Relaxed surfaces of LaMgPd (P-62m)

Miller indices refer to the conventional cell with roughly a = 7.8 Å, c = 4.2 Å. A slab's termination, or an adsorbate's site, needn't be the most stable one. Unless it was free, the lattice is the bulk crystal's, which may come from another functional.

A (11-20) slab (9 La, 9 Mg and 9 Pd atoms), relaxed in r2SCAN with the first 9 atoms held:
27
Lattice="4.1439 0 0 0 13.4487 0 0 0 26.1151" pbc="T T F"
Mg 2.072 6.724 11.702
La 0 3.913 11.886
La 0 9.536 11.886
La 0 0 12.873
Pd 2.072 2.241 13.509
Pd 0 6.724 13.509
Pd 2.072 11.207 13.509
Mg 2.072 5.159 14.413
Mg 2.072 8.289 14.413
Mg 2.072 0 7.896
La 0 2.904 8.178
La 0 10.545 8.178
La 0 6.724 9.04
Pd 0 0 9.641
Pd 2.072 4.446 9.638
Pd 2.072 9.002 9.638
Mg 2.072 1.581 10.541
Mg 2.072 11.867 10.541
Mg 2.072 0 15.555
La 0 2.83 15.73
La 0 10.618 15.73
La 0 6.724 16.826
Pd 2.072 4.437 17.079
Pd 2.072 9.011 17.079
Pd 0 0 17.291
Mg 2.072 1.603 18.244
Mg 2.072 11.845 18.244

A (11-20) slab (18 La, 18 Mg and 18 Pd atoms), relaxed in r2SCAN with the first 24 atoms held:
54
Lattice="4.1439 0 0 0 26.8974 0 0 0 27.2869" pbc="T T F"
Mg 2.072 6.724 11.702
Mg 2.072 20.173 11.702
La 0 3.913 11.886
La 0 9.536 11.886
La 0 17.362 11.886
La 0 22.984 11.886
La 0 0 12.873
La 0 13.449 12.873
Pd 2.072 2.241 13.509
Pd 0 6.724 13.509
Pd 2.072 11.207 13.509
Pd 2.072 15.69 13.509
Pd 0 20.173 13.509
Pd 2.072 24.656 13.509
Mg 2.072 5.159 14.413
Mg 2.072 8.289 14.413
Mg 2.072 18.608 14.413
Mg 2.072 21.738 14.413
Mg 2.072 0 15.585
Mg 2.072 13.449 15.585
La 0 2.811 15.768
La 0 10.637 15.768
La 0 16.26 15.768
La 0 24.086 15.768
Mg 2.072 0.004 7.896
La 0 2.953 8.201
La 0 10.814 8.227
La 0 16.086 8.238
La 0 23.948 8.205
La 0 6.852 9.017
La 0 20.05 9.026
Pd 0 0 9.637
Pd 2.072 4.513 9.633
Pd 2.072 9.171 9.587
Pd 2.072 17.729 9.592
Pd 2.072 22.392 9.636
Pd 0 13.451 9.812
Mg 2.072 1.581 10.541
Mg 2.072 25.315 10.542
Mg 2.072 11.921 10.579
Mg 2.072 14.981 10.586
La 0 6.725 16.642
La 0 20.174 16.823
Pd 2.072 17.885 17.08
Pd 2.072 22.461 17.086
Pd 2.072 4.563 17.222
Pd 2.072 8.893 17.216
Pd 0 0.025 17.326
Pd 0 13.425 17.326
Mg 2.072 1.61 18.289
Mg 2.072 11.846 18.295
Mg 2.072 15.026 18.285
Mg 2.072 25.315 18.278
Mg 2.072 6.741 19.238

A (11-21) slab (12 La, 12 Mg and 12 Pd atoms), relaxed in r2SCAN with the first 18 atoms held:
36
Lattice="8.8012 0 0 -1.474 8.6769 0 0 0 25.654" pbc="T T F"
Pd 6.352 0.573 10.653
Pd -0.498 6.358 10.653
La 6.766 3.655 10.885
La 2.47 7.283 10.885
Mg 3.724 1.984 11.313
Mg 1.332 4.003 11.313
La 0.519 0.615 11.606
Pd 3.902 4.621 12.07
Mg 5.675 6.72 12.168
Pd 8.303 2.884 13.486
Pd 1.453 8.668 13.486
La 5.895 0.916 13.718
La -0.084 5.965 13.718
Mg 5.675 4.295 14.146
Mg 3.284 6.314 14.146
La 2.47 2.925 14.439
Pd 5.853 6.931 14.903
Mg 0.299 0.354 15.001
La 4.758 1.357 8.146
Pd 6.389 3.91 8.133
La 0.541 4.918 8.146
Pd 2.785 6.953 8.133
Mg 8.191 1.726 8.441
Mg 0.33 8.365 8.441
La 5.867 6.948 8.843
Mg 3.734 4.422 9.25
Pd 1.927 2.282 9.273
Pd 4.923 2.433 16.305
Pd 1.574 5.261 16.305
La 7.908 3.231 16.49
La 1.861 8.338 16.49
Mg 6.79 0.052 17.063
La 4.457 5.277 17.104
Mg -1.086 6.703 17.063
Pd 0.658 0.779 17.466
Mg 2.345 2.777 17.807

A (10-10) slab (6 La, 6 Mg and 6 Pd atoms), relaxed in r2SCAN with the first 7 atoms held:
18
Lattice="4.1439 0 0 0 7.7646 0 0 0 28.4121" pbc="T T F"
La 0 0.636 12.303
Pd 0 3.882 12.303
Mg 2.072 5.689 12.303
Mg 2.072 2.979 13.868
Pd 2.072 0 14.544
La 0 5.505 15.114
La 0 1.623 16.216
Pd 2.072 3.724 8.201
La 0 1.655 8.456
La 0 5.515 9.47
Pd 2.072 0.028 10.113
Mg 2.072 2.977 10.764
Pd 2.072 3.914 16.94
Mg 2.072 6.856 17.4
La 0 4.631 18.939
Mg 2.072 1.789 18.989
Pd 0 7.726 18.961
Mg 2.072 7.071 20.561

A (20-21) slab (12 La, 12 Mg and 12 Pd atoms), relaxed in r2SCAN with the first 15 atoms held:
36
Lattice="7.7646 0 0 3.8823 10.6726 0 0 0 25.2133" pbc="T T F"
La 6.142 1.447 11.309
Pd 3.882 9.457 11.301
Mg 8.668 3.841 11.646
La 3.246 6.436 11.736
Pd 7.765 6.436 11.736
Mg 8.668 9.031 11.827
La 2.259 0.752 12.164
Pd 3.882 3.415 12.171
Mg 5.958 8.045 13.042
Pd 7.765 2.002 13.912
La 6.142 4.665 13.919
Mg 8.668 7.059 14.257
Pd 7.765 9.654 14.347
La 11.011 9.654 14.347
Mg 4.786 1.576 14.437
Mg 6.051 1.664 7.967
La 10.032 8.921 8.852
Mg 1.024 0.588 8.969
Pd 3.709 6.202 8.989
La 3.192 3.203 9.194
Mg 8.684 5.727 9.19
Pd 7.857 3.068 9.309
Pd 3.957 0.194 9.516
La 6.144 8.231 9.628
Mg 5.958 4.824 10.259
La 2.279 3.999 14.829
Pd 3.877 6.652 14.903
Mg 2.103 0.593 15.791
Pd 7.649 5.388 16.384
La 6.104 7.909 16.484
Pd 4.067 2.355 16.742
La 7.136 2.27 16.894
Mg 8.718 10.375 16.881
Mg 4.867 4.843 17.099
Pd 3.696 9.896 17.094
La 9.954 7.141 17.289

A (21-30) slab (12 La, 12 Mg and 12 Pd atoms), relaxed in r2SCAN with the first 16 atoms held:
36
Lattice="4.1439 0 0 0 20.5432 0 0 0 24.9591" pbc="T T F"
La 0 17.128 10.778
La 0 0.613 11.008
Mg 2.072 9.044 10.953
Mg 2.072 14.332 11.129
Pd 2.072 2.935 11.209
Mg 2.072 5.971 11.545
La 0 11.606 11.841
Pd 2.072 19.076 12.056
Pd 0 14.674 12.903
La 0 3.921 13.32
La 0 7.95 13.549
Mg 2.072 16.381 13.495
Mg 2.072 1.126 13.67
Pd 2.072 10.272 13.75
Mg 2.072 13.308 14.086
La 0 18.943 14.382
Mg 2.072 1.517 8.288
La 0 10.037 8.375
Pd 0 20.451 8.383
La 0 13.996 8.474
Mg 2.072 18.767 8.476
Mg 2.072 7.085 8.639
Pd 2.072 16.031 8.985
La 0 4.209 9.441
Pd 2.072 11.798 9.502
Pd 0 7.329 10.36
Pd 2.072 5.81 14.766
Pd 0 1.356 15.421
La 0 11.318 15.847
Pd 2.072 17.618 15.982
Mg 2.072 2.973 16.098
Mg 2.072 8.46 16.161
La 0 15.377 16.151
Pd 2.072 13.318 16.735
Mg 2.072 20.483 16.681
La 0 5.716 16.761

A (21-31) slab (15 La, 15 Mg and 15 Pd atoms), relaxed in r2SCAN with the first 17 atoms held:
45
Lattice="8.8012 0 0 0.4771 11.3468 0 0 0 26.1177" pbc="T T F"
Mg 5.235 10.992 11.219
Mg 0.299 2.489 11.369
Pd 1.453 7.506 11.437
Mg 7.626 9.036 11.723
Pd 7.327 0.432 11.798
Pd 4.878 4.705 12.159
La 7.846 5.658 12.153
La 4.421 7.784 12.349
La 3.341 2.146 13.059
Mg 6.709 2.59 13.386
Mg 2.25 5.434 13.535
Pd 3.404 10.451 13.604
Mg 0.299 0.634 13.89
Pd 0.477 3.377 13.965
Pd 6.829 7.65 14.326
La 0.996 8.603 14.32
La 6.372 10.728 14.515
La 4.368 11.066 8.02
La 0.584 2.039 8.17
Pd 1.528 10.216 8.168
La 8.716 7.648 8.791
Mg 3.299 8.079 9.043
Mg 7.691 10.913 9.16
Pd 8.241 4.516 9.461
Mg 5.739 6.165 9.471
Pd 5.844 8.882 9.636
Pd 2.922 1.724 9.983
La 5.888 2.725 10.002
La 2.421 4.816 10.278
La 1.872 10.565 10.926
La 5.358 5.078 15.144
Mg 4.222 8.334 15.545
Mg 8.737 5.518 15.728
Pd 4.943 2.005 15.765
Pd 2.473 6.365 16.042
Mg 2.41 3.654 16.168
La 2.481 0.096 16.426
Pd 8.794 10.648 16.464
La 7.783 2.341 16.613
La 7.151 8.035 17.306
Pd 6.704 5.195 17.589
Mg 1.875 8.429 17.664
Mg 6.144 11.341 17.815
Pd 4.506 9.232 17.909
Mg 4.201 6.341 18.08
